Relaxed structures from a DFT study of the aqueous cleavage of the Ge-O bond of Ge(OH)2F-OSiH3 (a cluster model of SiGe's oxide) by acid hydrolysis with H3O⁺; 3 further explicit waters

They can include metastable forms and fragments. Learned potentials proposed many of the starting structures.

The reactants' complex (1 F, 1 Ge, 14 H, 7 O and 1 Si atoms, charge +1, singlet), relaxed in B3LYP-D4 in a continuum of water:
24
pbc="F F F"
O 1.501 -0.582 -1.516
Ge 1.148 -1.449 -0.016
O 1.763 -0.788 1.475
F 1.847 -3.056 -0.116
O -0.596 -1.675 0.007
Si -1.733 -2.325 -1.033
O -0.543 2.164 0.514
O -0.299 1.487 -1.932
O 1.889 1.935 1.485
O -1.699 0.261 1.765
H 2.44 -0.353 -1.632
H 1.826 0.203 1.476
H -3.029 -2.219 -0.329
H -1.757 -1.546 -2.292
H -1.397 -3.738 -1.316
H 0.396 2.149 0.881
H -1.059 1.424 1.014
H 2.015 2.327 2.366
H 0.346 0.744 -1.904
H -1.111 1.11 -2.306
H 2.598 2.305 0.933
H -0.483 1.892 -0.484
H -2.667 0.254 1.698
H -1.394 -0.523 1.261

The products' complex (1 F, 1 Ge, 14 H, 7 O and 1 Si atoms, charge +1, singlet), relaxed in B3LYP-D4 in a continuum of water:
24
pbc="F F F"
O -1.2 -2.251 0.378
Ge -1.733 -1.359 -1.026
O -0.541 -1.13 -2.323
F -3.039 -2.329 -1.683
O 0.411 -0.644 1.764
Si -0.141 0.616 2.699
O -0.333 2.234 -0.716
O 1.337 0.631 -1.703
O 2.692 -0.347 0.311
O -2.308 0.288 -0.742
H -0.576 -1.697 0.929
H -0.204 -1.966 -2.692
H -1.573 0.819 2.382
H -0.005 0.273 4.136
H 0.638 1.841 2.404
H 1.275 -0.553 1.29
H 0.703 1.359 -1.296
H -0.56 2.97 -1.306
H 0.714 -0.099 -2.001
H 1.902 0.255 -0.951
H 3.355 0.259 0.682
H 3.171 -1.172 0.121
H -2.865 0.359 0.054
H -1.121 1.641 -0.71

An intermediate (1 F, 1 Ge, 14 H, 7 O and 1 Si atoms, charge +1, singlet), relaxed in B3LYP-D4 in a continuum of water:
24
pbc="F F F"
O 0.324 -1.801 0.227
Ge 0.833 -0.28 -0.57
O 0.822 1.238 0.4
F 2.618 -0.572 -0.293
O 0.992 -0.188 -2.333
Si 2.301 -0.324 -3.341
O -2.875 1.198 0.755
O -0.841 1.128 2.399
O -1.136 0.024 -0.929
O -0.781 -1.371 2.729
H 1.108 -2.342 0.426
H 1.724 1.456 0.692
H 2.935 -1.658 -3.215
H 1.776 -0.153 -4.716
H 3.304 0.73 -3.059
H -3.219 2.052 0.445
H -1.707 1.247 1.899
H -3.655 0.66 0.97
H -0.134 1.25 1.679
H -0.806 0.108 2.631
H -1.282 0.459 -1.786
H -1.753 0.457 -0.272
H -0.387 -1.627 1.859
H -0.16 -1.691 3.403

An intermediate (1 F, 1 Ge, 14 H, 7 O and 1 Si atoms, charge +1, singlet), relaxed in B3LYP-D4 in a continuum of water:
24
pbc="F F F"
O -1.581 -1.085 0.616
Ge -0.077 -1.654 -0.181
O -0.142 -2.301 -1.839
F -0.08 -3.287 0.637
O -0.052 0.138 -1.148
Si -0.796 0.461 -2.646
O 1.298 0.993 2.008
O 1.18 2.312 -0.252
O 1.488 -1.153 0.556
O -1.167 0.868 2.498
H -1.998 -1.821 1.096
H -0.305 -3.259 -1.836
H -0.938 1.932 -2.688
H 0.064 -0.009 -3.749
H -2.11 -0.205 -2.647
H 0.438 0.917 -0.742
H 1.875 -1.896 1.052
H 1.337 1.661 1.26
H 2.009 2.519 -0.716
H 0.632 3.112 -0.319
H 1.447 0.112 1.524
H -1.413 0.162 1.848
H -1.399 0.517 3.372
H 0.289 0.966 2.297
